Relaxed point defects in Al10Si2O19 (Pm)

Each is one defect in a periodic cell, named by the atoms that it adds and removes. Nearby atoms may have rearranged, and its site needn't be the most stable one. Unless it was free, the lattice is the bulk crystal's, which may come from another functional.

One O vacancy (Al40O75Si8, charge +2), loosely relaxed in r2SCAN:
123
Lattice="7.446 -5.7921 -0.0053 7.446 5.7921 -0.0053 -0.2034 0 16.0697" pbc="T T T"
Al 7.486 -2.903 0.013
Al 7.487 2.905 0.013
Al 7.41 0.001 0.052
Al 4.384 -2.895 0.371
Al 4.365 0 0.354
Al 11.63 -0.001 0.351
Al 4.385 2.895 0.37
Al 14.242 0 0.508
O 7.366 -1.464 0.942
O 7.367 1.465 0.941
O 7.465 -4.32 0.968
O 7.474 4.325 0.962
O 12.807 -0.003 1.64
O 5.288 -2.912 1.808
O 5.279 0.002 1.781
O 5.291 2.916 1.807
Al 6.267 -1.433 2.601
Al 6.268 1.437 2.601
Al 6.269 -4.259 2.695
Al 6.266 4.262 2.699
O 7.259 -2.868 3.323
O 7.255 0.002 3.282
O 14.646 0.001 3.275
O 7.259 2.872 3.323
O 5.14 -1.446 4.138
O 12.567 -1.444 4.148
O 5.14 1.45 4.138
O 12.569 1.447 4.146
Al 8.108 -2.884 4.838
Al 0.65 0.001 4.795
Al 8.099 0.001 4.797
Al 8.108 2.887 4.838
O 9.033 -4.347 5.071
Al 5.109 -2.883 5.128
O 9.046 -1.436 5.089
Al 5.119 0.002 5.113
Al 12.561 0.002 5.137
O 9.046 1.439 5.089
Al 5.109 2.885 5.129
O 9.033 4.35 5.072
O 6.692 -2.898 6.008
O 6.706 0.001 5.999
O 14.153 0.001 5.989
O 6.692 2.901 6.008
O 3.754 -2.894 6.22
O 3.76 0.001 6.211
O 11.211 0.002 6.233
O 3.754 2.897 6.221
Al 2.641 -1.444 6.651
Al 10.086 -1.446 6.66
Al 2.641 1.446 6.651
Al 10.086 1.449 6.659
O 9.04 -2.899 7.348
O 9.04 2.901 7.348
O 1.608 0.001 7.37
O 9.055 0.001 7.378
Al 14.783 0.001 7.645
Al 7.326 -2.897 7.656
Al 7.336 0.001 7.653
Al 7.326 2.898 7.656
O 6.838 -4.346 8.54
O 6.844 -1.449 8.543
O 6.844 1.45 8.543
O 6.838 4.347 8.541
O 10.92 -1.455 8.557
O 3.478 -1.448 8.552
O 3.478 1.449 8.552
O 10.92 1.456 8.557
Si 10.951 -2.901 9.408
Si 3.513 0.001 9.398
Si 10.953 0.001 9.397
Si 10.951 2.903 9.408
O 5.003 -2.895 10.074
O 5.011 0.001 10.057
O 12.453 0.001 10.062
O 5.003 2.896 10.074
Al 6.242 -4.348 10.257
Al 6.244 -1.446 10.257
Al 6.244 1.447 10.257
Al 6.242 4.349 10.257
O 9.86 -2.925 10.533
O 2.447 0.001 10.547
O 9.871 0 10.525
O 9.859 2.926 10.533
O 7.143 -2.905 10.988
O 7.149 0 10.974
O 14.616 0 10.962
O 7.143 2.905 10.989
Al 8.695 -2.9 11.778
Al 1.272 0 11.773
Al 8.704 0 11.766
Al 8.695 2.9 11.779
O 8.825 -1.451 12.747
O 8.825 1.45 12.746
O 8.845 -4.365 12.799
O 8.845 4.365 12.799
O 5.459 -4.372 12.93
O 5.383 -1.442 12.945
O 5.383 1.443 12.944
O 5.459 4.372 12.93
Si 5.049 -2.925 13.619
Si 4.967 0 13.643
Si 12.407 0 13.613
Si 5.049 2.925 13.618
O 10.881 -2.814 13.756
O 10.8 0 13.823
O 10.882 2.814 13.755
O 3.317 0 13.852
Al 2.377 -1.645 14.323
Al 2.378 1.644 14.323
Al 9.582 -1.415 14.422
Al 9.583 1.414 14.421
O 8.636 -2.929 14.976
O 8.572 0 15.024
O 8.636 2.926 14.974
O 5.628 -2.918 15.164
O 5.581 0.001 15.166
O 12.951 0 15.169
O 5.628 2.918 15.163
O 10.662 -1.49 16.049
O 3.275 -1.45 15.98
O 3.275 1.449 15.981
O 10.663 1.489 16.05

One O vacancy (Al40O75Si8, charge +1, atomic moments summing to 0.6 μB), relaxed in r2SCAN:
123
Lattice="7.446 -5.7921 -0.0053 7.446 5.7921 -0.0053 -0.2034 0 16.0697" pbc="T T T"
Al 14.874 0.002 0.021
Al 7.35 -2.872 0.079
Al 7.506 0.002 0.131
Al 7.35 2.876 0.079
Al 4.485 0.002 0.227
Al 4.351 -2.878 0.327
Al 4.351 2.881 0.327
Al 11.801 0.002 0.362
O 7.368 -4.348 0.95
O 7.368 4.352 0.95
O 7.38 -1.447 1.025
O 7.379 1.451 1.025
O 5.264 0.002 1.742
O 5.27 -2.88 1.76
O 12.714 0.002 1.794
O 5.27 2.884 1.761
Al 6.232 -4.348 2.599
Al 6.224 -1.444 2.604
Al 6.223 1.449 2.604
Al 6.232 4.352 2.599
O 7.2 -2.901 3.313
O 7.189 0.002 3.326
O 14.666 0.002 3.298
O 7.2 2.905 3.313
O 5.104 -1.445 4.144
O 12.56 -1.446 4.141
O 5.104 1.451 4.144
O 12.56 1.451 4.141
Al 8.065 -2.895 4.809
Al 0.625 0.002 4.811
Al 8.063 0.002 4.817
Al 8.065 2.899 4.81
O 9.005 -4.341 5.095
Al 5.106 -2.894 5.116
O 9.002 -1.447 5.092
Al 5.102 0.003 5.115
Al 12.55 0.003 5.108
O 9.002 1.451 5.092
Al 5.106 2.899 5.116
O 9.005 4.345 5.095
O 6.681 -2.889 6.029
O 6.676 0.002 6.032
O 14.13 0.002 6.014
O 6.681 2.893 6.029
O 3.739 -2.896 6.205
O 3.737 0.002 6.204
O 11.186 0.002 6.199
O 3.739 2.901 6.205
Al 2.629 -1.447 6.646
Al 10.076 -1.445 6.639
Al 10.076 1.449 6.639
Al 2.629 1.452 6.646
O 9.049 -2.893 7.378
O 1.602 0.002 7.385
O 9.048 0.002 7.368
O 9.049 2.898 7.378
Al 7.333 -2.895 7.677
Al 7.333 0.002 7.676
Al 14.774 0.002 7.662
Al 7.333 2.899 7.677
O 3.513 -1.451 8.528
O 10.955 -1.442 8.539
O 10.954 1.446 8.539
O 3.513 1.456 8.528
O 6.841 -4.345 8.568
O 6.868 -1.444 8.585
O 6.868 1.448 8.585
O 6.841 4.35 8.568
Si 10.972 -2.894 9.38
Si 3.524 0.002 9.371
Si 10.952 0.002 9.396
Si 10.972 2.898 9.38
O 5.015 0.002 10.048
O 5.016 -2.896 10.076
O 12.436 0.002 10.106
O 5.015 2.9 10.077
Al 6.246 -4.345 10.296
Al 6.234 -1.463 10.294
Al 6.234 1.467 10.294
Al 6.246 4.349 10.296
O 9.871 -2.901 10.491
O 2.408 0.003 10.469
O 9.796 0.002 10.458
O 9.872 2.906 10.491
O 7.17 -2.908 11.012
O 14.606 0.002 11.007
O 7.171 2.913 11.012
O 7.094 0.002 11.089
Al 8.754 -2.902 11.78
Al 1.296 0.002 11.761
Al 8.723 0.002 11.791
Al 8.754 2.906 11.779
O 8.861 -1.452 12.746
O 8.861 1.456 12.746
O 8.967 -4.372 12.762
O 8.967 4.376 12.762
O 12.819 -1.455 12.928
O 5.326 -1.444 12.901
O 5.326 1.447 12.901
O 12.819 1.459 12.927
Si 6.017 0.002 13.452
Si 4.929 -2.877 13.626
Si 12.411 0.002 13.626
Si 4.929 2.88 13.626
O 10.77 -2.874 13.83
O 10.808 0.001 13.831
O 10.77 2.876 13.83
Al 2.023 -1.581 14.521
Al 9.611 -1.418 14.455
Al 9.611 1.421 14.455
Al 2.024 1.585 14.521
O 8.508 -2.825 15.038
O 1.191 0.002 14.994
O 8.508 2.828 15.039
O 5.576 -2.874 15.15
O 5.743 0.002 15.117
O 8.616 0.002 15.059
O 5.577 2.878 15.15
O 13.051 0.002 15.151
O 3.321 -1.396 15.866
O 3.321 1.4 15.866
O 10.711 -1.455 16.043
O 10.71 1.458 16.044

One interstitial Cu atom (Al30CuO57Si6, net moment 1 μB), relaxed in r2SCAN with the lattice free:
94
Lattice="7.4989 -0.0025 0.0151 7.496 8.6844 0.0003 14.8369 -0.0321 15.8588" pbc="T T T"
O 11.02 7.266 0.012
O 10.967 4.4 0.108
Al 4.462 0.01 0.284
Al 4.44 2.977 0.306
O 7.371 1.458 0.914
O 7.398 4.378 0.933
O 7.397 7.249 0.909
Al 11.22 5.867 1.07
O 5.313 -0.001 1.769
O 5.321 2.911 1.767
O 12.814 5.795 1.762
Al 6.281 1.457 2.518
Al 6.298 4.35 2.505
Al 13.813 7.236 2.471
O 7.279 2.895 3.258
O 14.739 5.815 3.304
Cu 10.588 6.808 3.309
O 14.743 8.664 3.285
O 5.177 1.443 4.1
O 12.682 4.34 4.118
O 12.538 7.22 4.085
Al 8.141 2.884 4.743
Al 8.143 -0.008 4.754
Al 15.635 5.77 4.771
O 16.655 7.221 4.941
O 9.088 1.436 5.017
O 9.088 4.333 5.019
Al 5.174 0.003 5.056
Al 12.671 2.889 5.068
Al 12.696 5.772 5.086
O 14.252 2.887 5.978
O 14.261 5.814 5.986
O 14.247 8.634 5.957
O 11.281 -0.007 6.132
O 11.276 2.887 6.125
O 11.284 5.784 6.125
Al 10.162 1.444 6.572
Al 10.165 4.331 6.572
Al 17.685 7.23 6.615
O 16.621 2.887 7.302
O 16.615 5.798 7.268
O 16.605 8.658 7.251
Al 14.905 2.893 7.631
Al 14.894 8.666 7.619
Al 14.907 5.788 7.651
O 11.054 1.437 8.432
O 18.559 4.339 8.444
O 18.561 7.233 8.443
O 14.417 1.436 8.491
O 14.413 4.338 8.513
O 14.407 7.234 8.519
Si 11.09 0 9.309
Si 18.585 2.888 9.307
Si 18.577 5.783 9.315
O 12.569 0.007 9.988
O 12.571 2.883 9.966
O 20.051 5.785 10.005
Al 13.818 1.445 10.239
Al 13.791 4.336 10.279
O 17.411 5.787 10.346
Al 21.287 7.236 10.302
O 9.945 -0.006 10.361
O 17.456 2.894 10.378
O 14.748 0.006 10.899
O 14.752 2.887 10.882
O 22.229 5.784 10.917
Al 16.323 -0.005 11.678
Al 16.323 2.899 11.67
Al 16.312 5.785 11.67
O 20.404 4.309 12.546
O 20.401 7.266 12.537
O 16.476 1.45 12.611
O 20.433 1.454 12.646
O 16.461 4.344 12.619
O 23.963 7.231 12.622
Si 12.544 -0.007 13.346
Si 20.04 2.911 13.374
Si 20.086 5.788 13.351
O 18.458 -0.004 13.644
O 18.494 5.783 13.616
O 18.455 2.918 13.671
Al 17.256 1.451 14.307
Al 17.28 4.363 14.315
Al 24.787 7.218 14.303
O 21.021 5.789 14.616
O 16.254 -0.003 14.845
O 20.725 -0.018 14.865
O 20.713 2.924 14.882
O 23.74 2.892 14.868
O 23.811 5.793 14.919
Al 14.833 -0.023 15.83
O 18.421 1.454 15.83
Al 22.299 5.773 15.802
Al 22.322 2.895 15.867

One O vacancy (Al40O75Si8, charge +2), loosely relaxed in HSE06:
123
Lattice="7.446 -5.7921 -0.0053 7.446 5.7921 -0.0053 -0.2034 0 16.0697" pbc="T T T"
Al -0.001 0 0.038
Al 7.55 0 0.047
Al 7.37 -2.877 0.069
Al 4.574 0 0.116
Al 7.37 2.877 0.069
Al 4.383 -2.87 0.312
Al 4.383 2.871 0.312
Al 11.827 0 0.369
O 7.373 -4.347 0.94
O 7.373 4.347 0.94
O 7.378 -1.428 0.967
O 7.378 1.428 0.967
O 5.303 0 1.648
O 5.289 -2.874 1.747
O 5.289 2.874 1.747
O 12.726 0 1.802
Al 6.237 -4.348 2.605
Al 6.234 -1.443 2.584
Al 6.234 1.444 2.584
Al 6.237 4.348 2.605
O 7.204 -2.894 3.303
O 7.18 0 3.32
O 14.669 0 3.299
O 7.204 2.895 3.303
O 5.105 -1.446 4.135
O 5.105 1.446 4.135
O 12.568 -1.455 4.151
O 12.568 1.455 4.151
Al 8.047 -2.894 4.81
Al 0.611 0 4.818
Al 8.039 0 4.825
Al 8.047 2.894 4.81
O 8.98 -4.338 5.115
Al 5.098 -2.887 5.121
O 8.977 -1.448 5.112
Al 5.089 0 5.109
Al 12.541 0 5.11
O 8.977 1.448 5.112
Al 5.098 2.888 5.121
O 8.98 4.339 5.115
O 14.118 0 6.022
O 6.677 -2.872 6.05
O 6.655 0 6.055
O 6.677 2.872 6.05
O 3.728 -2.894 6.215
O 3.723 0 6.204
O 11.168 0 6.196
O 3.728 2.894 6.215
Al 2.616 -1.443 6.642
Al 10.065 -1.444 6.635
Al 2.616 1.444 6.642
Al 10.065 1.445 6.635
O 9.063 -2.903 7.426
O 1.598 0 7.407
O 9.036 0 7.386
O 9.063 2.904 7.426
Al 7.338 -2.895 7.696
Al 7.325 0 7.694
Al 14.765 0 7.666
Al 7.338 2.895 7.696
O 6.822 -4.346 8.58
O 3.552 -1.436 8.572
O 10.929 -1.43 8.567
O 3.552 1.436 8.572
O 10.929 1.43 8.567
O 6.822 4.346 8.58
O 6.885 -1.438 8.655
O 6.885 1.439 8.655
Si 10.925 -2.89 9.374
Si 3.578 0 9.417
Si 10.884 0 9.428
Si 10.925 2.891 9.374
O 4.97 -2.932 10.088
O 5.105 0 10.104
O 4.97 2.932 10.088
O 12.368 0 10.165
Al 6.217 -4.368 10.297
Al 6.157 -1.561 10.314
Al 6.157 1.561 10.313
Al 6.216 4.368 10.297
O 9.649 0 10.431
O 9.829 -2.907 10.486
O 9.829 2.907 10.486
O 2.516 0 10.562
O 7.142 -2.915 11.034
O 14.618 0 10.974
O 7.142 2.915 11.033
O 6.922 0 11.71
Al 8.738 -2.918 11.792
Al 1.301 0 11.759
Al 8.739 2.918 11.792
Al 8.785 0 11.904
O 8.957 -4.38 12.766
O 5.276 -1.493 12.81
O 8.852 -1.484 12.779
O 5.276 1.494 12.81
O 8.852 1.484 12.779
O 8.957 4.38 12.766
O 12.841 -1.449 12.917
O 12.841 1.449 12.917
Si 5.911 0 13.128
Si 4.929 -2.901 13.613
Si 12.431 0.001 13.624
Si 4.929 2.902 13.613
O 10.777 -2.856 13.802
O 10.825 0 13.787
O 10.777 2.857 13.801
Al 2.036 -1.573 14.516
Al 9.655 -1.435 14.471
Al 9.655 1.435 14.471
Al 2.036 1.573 14.516
O 5.939 0 14.802
O 1.212 0 15.004
O 8.678 0 15.019
O 5.602 -2.861 15.114
O 8.55 -2.836 15.06
O 13.066 0.001 15.144
O 8.55 2.836 15.061
O 5.602 2.862 15.114
O 3.401 -1.385 15.784
O 3.401 1.385 15.784
O 10.752 -1.46 16.033
O 10.752 1.46 16.033

One O vacancy (Al40O75Si8, charge +1, atomic moments summing to 0.6 μB), relaxed in HSE06:
123
Lattice="7.446 -5.7921 -0.0053 7.446 5.7921 -0.0053 -0.2034 0 16.0697" pbc="T T T"
Al 14.869 0.002 0.026
Al 7.347 -2.871 0.087
Al 7.51 0.002 0.146
Al 7.346 2.875 0.087
Al 4.48 0.002 0.236
Al 4.343 -2.877 0.33
Al 4.343 2.881 0.33
Al 11.791 0.002 0.364
O 7.366 -4.348 0.948
O 7.366 4.352 0.948
O 7.379 -1.449 1.032
O 7.379 1.452 1.032
O 5.255 0.002 1.748
O 5.263 -2.878 1.761
O 12.709 0.002 1.791
O 5.263 2.882 1.761
Al 6.222 -4.348 2.6
Al 6.214 -1.444 2.607
Al 6.214 1.448 2.608
Al 6.222 4.352 2.6
O 7.188 -2.902 3.312
O 7.179 0.002 3.325
O 14.656 0.002 3.296
O 7.188 2.906 3.312
O 5.096 -1.447 4.144
O 12.55 -1.446 4.138
O 12.55 1.45 4.138
O 5.096 1.45 4.144
Al 8.059 -2.895 4.804
Al 0.62 0.002 4.806
Al 8.057 0.002 4.813
Al 8.059 2.9 4.804
O 8.997 -4.341 5.091
Al 5.098 -2.896 5.111
O 8.993 -1.446 5.087
Al 5.096 0.002 5.111
Al 12.543 0.002 5.104
O 8.993 1.451 5.087
Al 5.098 2.899 5.111
O 8.997 4.345 5.091
O 6.675 -2.891 6.019
O 6.67 0.002 6.023
O 14.124 0.002 6.006
O 6.675 2.895 6.019
O 3.733 -2.897 6.201
O 3.733 0.002 6.203
O 11.178 0.002 6.193
O 3.733 2.901 6.201
Al 2.626 -1.448 6.64
Al 10.071 -1.445 6.631
Al 10.07 1.449 6.631
Al 2.626 1.452 6.64
O 9.049 -2.893 7.371
O 1.604 0.002 7.378
O 9.047 0.002 7.362
O 9.049 2.897 7.371
Al 14.777 0.002 7.649
Al 7.333 -2.896 7.661
Al 7.333 0.002 7.662
Al 7.333 2.9 7.661
O 3.516 -1.451 8.542
O 10.961 -1.443 8.55
O 10.961 1.447 8.55
O 3.517 1.455 8.542
O 6.85 -4.346 8.554
O 6.866 -1.446 8.563
O 6.866 1.45 8.563
O 6.85 4.349 8.554
Si 10.985 -2.893 9.387
Si 3.536 0.002 9.381
Si 10.967 0.002 9.402
Si 10.985 2.897 9.387
O 5.029 0.002 10.046
O 5.033 -2.896 10.068
O 12.457 0.002 10.092
O 5.033 2.9 10.069
Al 6.265 -4.344 10.278
Al 6.253 -1.461 10.272
Al 6.253 1.464 10.272
Al 6.265 4.348 10.278
O 9.897 -2.901 10.509
O 2.429 0.003 10.485
O 9.827 0.002 10.477
O 9.897 2.907 10.509
O 7.19 -2.908 10.994
O 14.622 0.002 10.994
O 7.19 2.912 10.993
O 7.121 0.002 11.05
Al 8.764 -2.902 11.78
Al 1.305 0.002 11.762
Al 8.729 0.002 11.789
Al 8.764 2.907 11.78
O 8.854 -1.452 12.749
O 8.854 1.457 12.749
O 8.972 -4.372 12.764
O 8.972 4.376 12.764
O 12.813 -1.456 12.946
O 5.329 -1.443 12.926
O 5.329 1.447 12.926
O 12.813 1.459 12.946
Si 6.008 0.002 13.474
Si 4.925 -2.877 13.642
Si 12.404 0.002 13.639
Si 4.925 2.881 13.642
O 10.767 -2.873 13.836
O 10.802 0.002 13.84
O 10.767 2.877 13.836
Al 2.018 -1.579 14.525
Al 9.604 -1.418 14.458
Al 9.604 1.422 14.458
Al 2.018 1.584 14.525
O 8.504 -2.826 15.046
O 1.184 0.002 14.996
O 8.504 2.83 15.045
O 5.746 0.002 15.13
O 8.61 0.002 15.063
O 5.571 -2.874 15.161
O 13.045 0.002 15.159
O 5.571 2.879 15.161
O 3.32 -1.393 15.867
O 3.32 1.397 15.867
O 10.702 -1.455 16.051
O 10.702 1.459 16.051

One O vacancy (Al40O75Si8), relaxed in HSE06:
123
Lattice="7.446 -5.7921 -0.0053 7.446 5.7921 -0.0053 -0.2034 0 16.0697" pbc="T T T"
Al 7.385 -2.885 0.043
O 10.9 -1.444 -0.006
Al 14.889 0 0.016
O 10.9 1.444 -0.006
Al 7.385 2.885 0.043
Al 4.364 0 0.342
Al 4.349 -2.899 0.35
Al 11.799 0 0.362
Al 4.35 2.9 0.351
O 7.364 -4.347 0.946
O 7.321 -1.431 0.949
O 7.321 1.432 0.949
O 7.364 4.347 0.945
O 5.262 -2.899 1.79
O 5.232 0 1.808
O 12.715 0 1.797
O 5.262 2.9 1.79
Al 6.239 -4.346 2.581
Al 6.227 -1.443 2.578
Al 6.227 1.444 2.578
Al 6.239 4.346 2.581
O 7.22 -2.895 3.296
O 7.209 0 3.307
O 14.674 0 3.294
O 7.221 2.895 3.296
O 12.575 -1.447 4.145
O 12.575 1.447 4.145
O 5.123 -1.45 4.152
O 5.123 1.451 4.152
Al 8.078 -2.895 4.793
Al 0.636 0 4.802
Al 8.074 0 4.8
Al 8.078 2.895 4.793
O 9.016 -4.342 5.089
Al 5.118 -2.897 5.11
O 9.012 -1.447 5.09
Al 5.119 0 5.108
Al 12.564 0 5.105
O 9.012 1.447 5.09
Al 5.118 2.897 5.11
O 9.016 4.342 5.089
O 6.698 -2.897 6.013
O 6.694 0 6.019
O 14.145 0 6.007
O 6.698 2.897 6.013
O 3.753 -2.899 6.204
O 3.753 0 6.202
O 11.197 0 6.198
O 3.753 2.9 6.204
Al 2.645 -1.449 6.644
Al 10.087 -1.447 6.641
Al 2.645 1.45 6.644
Al 10.087 1.447 6.641
O 9.066 -2.896 7.369
O 1.622 0 7.371
O 9.062 0 7.37
O 9.066 2.896 7.369
Al 7.348 -2.895 7.658
Al -0.095 0 7.66
Al 7.344 0 7.666
Al 7.348 2.895 7.658
O 6.87 -4.346 8.543
O 3.532 -1.451 8.549
O 6.865 -1.451 8.55
O 3.531 1.451 8.549
O 6.865 1.451 8.55
O 6.87 4.346 8.543
O 10.971 -1.446 8.553
O 10.971 1.446 8.553
Si 11.005 -2.896 9.401
Si 3.559 0 9.397
Si 11.001 0 9.409
Si 11.005 2.896 9.401
O 5.054 -2.9 10.067
O 5.047 0 10.066
O 12.501 0 10.062
O 5.054 2.9 10.067
Al 6.294 -4.345 10.275
Al 6.289 -1.449 10.292
Al 6.29 1.45 10.292
Al 6.294 4.345 10.275
O 9.912 -2.901 10.513
O 2.451 0.001 10.495
O 9.915 0.001 10.528
O 9.912 2.903 10.513
O 7.212 -2.908 10.972
O 7.209 0 10.951
O 14.653 0 10.972
O 7.212 2.908 10.971
Al 8.77 -2.899 11.788
Al 1.325 0 11.78
Al 8.749 0 11.788
Al 8.77 2.899 11.788
O 8.864 -1.451 12.744
O 8.865 1.451 12.744
O 8.937 -4.359 12.752
O 8.937 4.359 12.752
O 5.346 -1.454 12.924
O 12.821 -1.446 12.935
O 12.821 1.447 12.935
O 5.346 1.454 12.925
Si 4.95 -2.884 13.635
Si 4.713 0 13.646
Si 12.403 0 13.644
Si 4.95 2.885 13.635
O 10.792 -2.877 13.858
O 10.804 0 13.852
O 10.792 2.878 13.858
Al 2.124 -1.514 14.498
Al 9.589 -1.431 14.466
Al 9.589 1.431 14.466
Al 2.123 1.515 14.498
O 8.547 -2.874 15.023
O 1.187 0 15.001
O 8.563 0 15.015
O 8.547 2.874 15.023
O 5.538 0 15.146
O 5.574 -2.906 15.166
O 13.05 0 15.161
O 5.574 2.906 15.166
O 3.252 -1.443 16.031
O 3.252 1.444 16.03
Al 7.164 0 16.06
